Relaxed structures: In0.25Ga0.75As0.625Sb0.375/AlSb on InAs(001)

Each layer is strained to the substrate's lattice, and an alloy is one quasirandom cell.

Bulk In0.25Ga0.75As0.625Sb0.375, strained in its (001) plane (10 As, 12 Ga, 4 In and 6 Sb atoms), relaxed in r2SCAN+rVV10:
32
Lattice="8.6069 0 0 0 8.6069 0 0 0 11.555" pbc="T T T"
Ga 0.036 4.188 0.589
Ga 4.254 4.19 0.568
Ga 0.144 0.103 0.718
In 4.158 0.1 0.714
Sb 6.452 4.257 2.015
Sb 6.543 0.033 2.142
Sb 2.134 4.269 2.181
As 2.058 0.036 2.311
Ga 2.112 2.085 3.718
Ga 2.111 6.526 3.677
In 6.482 2.191 3.839
In 6.484 6.409 3.767
As 4.165 2.223 5.113
As 4.171 6.388 5.1
As 0.132 2.138 5.217
As 0.124 6.47 5.206
Ga 0.144 4.292 6.486
Ga 4.146 4.295 6.472
Ga 0.058 0.016 6.582
In 4.269 0.012 6.562
As 2.136 4.281 7.928
Sb 6.464 4.294 7.862
As 2.067 0.023 8.016
As 6.556 0.033 7.951
Ga 2.122 6.434 9.203
Ga 2.125 2.17 9.338
Ga 6.499 6.551 9.286
Ga 6.495 2.08 9.401
As 4.27 2.192 10.662
Sb 4.272 6.408 10.687
As 0.05 2.123 10.771
Sb 0.05 6.473 10.796

A superlattice of the two layers (24 Al, 15 As, 17 Ga, 7 In and 33 Sb atoms), relaxed in r2SCAN:
96
Lattice="8.6069 0 0 0 8.6069 0 0 0 36.0434" pbc="T T T"
Ga 0.049 4.31 0.591
Ga 4.246 4.308 0.628
Ga 0.133 8.602 0.739
In 4.167 8.601 0.733
Sb 6.467 4.314 2.031
Sb 2.122 4.31 2.215
Sb 6.543 8.598 2.174
As 2.058 8.6 2.322
Ga 2.106 2.08 3.704
Ga 2.107 6.527 3.737
In 6.484 2.201 3.807
In 6.487 6.409 3.84
As 4.167 2.222 5.1
As 4.168 6.389 5.149
As 0.126 2.138 5.211
As 0.127 6.473 5.261
Ga 0.144 4.281 6.508
Ga 4.145 4.282 6.488
Ga 0.056 0.029 6.601
In 4.267 0.026 6.581
As 2.137 4.273 7.945
Sb 6.463 4.285 7.88
As 2.064 0.03 8.037
As 6.556 0.04 7.972
Ga 2.12 6.431 9.217
Ga 6.502 6.55 9.297
Ga 6.496 2.081 9.422
Ga 2.124 2.173 9.357
As 4.268 2.19 10.673
Sb 4.273 6.408 10.696
As 0.052 2.131 10.793
Sb 0.05 6.466 10.818
Ga 4.257 4.187 12.124
Ga 0.033 4.185 12.186
Ga 0.155 0.107 12.279
In 4.151 0.101 12.279
Sb 6.432 4.246 13.601
Sb 6.548 0.043 13.682
Sb 2.158 4.264 13.752
As 2.057 0.043 13.885
Ga 2.125 6.522 15.232
Ga 2.126 2.091 15.306
In 6.46 6.431 15.304
In 6.458 2.166 15.415
As 0.112 6.447 16.724
As 4.174 6.471 16.691
As 4.165 2.133 16.758
As 0.121 2.156 16.79
Al 4.224 4.316 18.013
Al 0.046 8.592 18.047
Al 4.246 8.592 18.042
Al 0.067 4.315 18.056
Sb 6.44 4.311 19.507
Sb 6.449 8.597 19.535
Sb 2.148 8.593 19.648
Sb 2.158 4.313 19.66
Al 6.449 2.157 21.084
Al 6.449 6.447 21.101
Al 2.152 2.147 21.174
Al 2.152 6.457 21.198
Sb 4.325 2.151 22.689
Sb 8.581 2.153 22.684
Sb 4.326 6.454 22.704
Sb 8.579 6.452 22.7
Al 4.316 0.003 24.249
Al 8.594 0.003 24.247
Al 4.314 4.298 24.251
Al 8.596 4.298 24.25
Sb 2.153 0.001 25.794
Sb 6.453 0.002 25.812
Sb 2.152 4.3 25.797
Sb 6.455 4.3 25.813
Al 6.453 2.15 27.363
Al 2.156 2.151 27.36
Al 2.157 6.454 27.356
Al 6.453 6.456 27.358
Sb 8.604 2.146 28.908
Sb 4.31 2.156 28.924
Sb 4.31 6.449 28.92
Sb 8.604 6.461 28.904
Al 8.591 4.304 30.447
Al 8.601 -0.001 30.47
Al 4.326 4.303 30.491
Al 4.315 8.606 30.47
Sb 2.155 0 32.005
Sb 6.458 0.001 32.045
Sb 2.132 4.303 31.983
Sb 6.483 4.303 32.064
Al 2.141 2.162 33.541
Al 2.139 6.445 33.536
Al 6.481 2.14 33.626
Al 6.481 6.467 33.622
Sb 4.271 2.211 35.093
Sb 4.269 6.394 35.083
Sb 0.052 2.116 35.169
Sb 0.051 6.492 35.161
